Relaxed crystal structures

Nb2O5 (C2/m), relaxed in HSE06:
{"group": "C2/m", "cell": {"a": 8.469, "b": 6.659, "c": 5.762, "beta": 130.04}, "sites": [["Nb", "4i", 0.2762, 0, 0.3712], ["O", "2a", 0, 0, 0], ["O", "4f", 0.25, 0.25, 0.5], ["O", "4i", 0.4107, 0, 0.2245]]}

SmNbO4 (C2/c), relaxed in HSE06:
{"group": "C2/c", "cell": {"a": 7.18, "b": 11.199, "c": 5.134, "beta": 131.5}, "sites": [["Sm", "4e", 0, 0.1288, 0.25], ["Nb", "4e", 0, 0.6065, 0.25], ["O", "8f", 0.1535, 0.2928, 0.6591], ["O", "8f", 0.2431, 0.467, 0.1918]]}

DyNbO4 (I41/a), relaxed in HSE06:
{"group": "I4_1/a", "origin": 2, "cell": {"a": 5.186, "c": 10.977}, "sites": [["Dy", "4a", 0, 0.25, 0.125], ["Nb", "4b", 0, 0.25, 0.625], ["O", "16f", 0.1755, 0.0002, 0.2861]]}

DyNbO4 (C2/c), relaxed in HSE06:
{"group": "C2/c", "cell": {"a": 7.042, "b": 10.967, "c": 5.07, "beta": 131.51}, "sites": [["Dy", "4e", 0, 0.1288, 0.25], ["Nb", "4e", 0, 0.6064, 0.25], ["O", "8f", 0.1579, 0.2908, 0.6597], ["O", "8f", 0.2461, 0.4676, 0.2025]]}

KNbO3 (Amm2), relaxed in HSE06:
{"group": "Amm2", "cell": {"a": 3.944, "b": 5.718, "c": 5.755}, "sites": [["K", "2a", 0, 0, 0], ["Nb", "2b", 0.5, 0, 0.4842], ["O", "2a", 0, 0, 0.5256], ["O", "4e", 0.5, 0.2444, 0.2734]]}
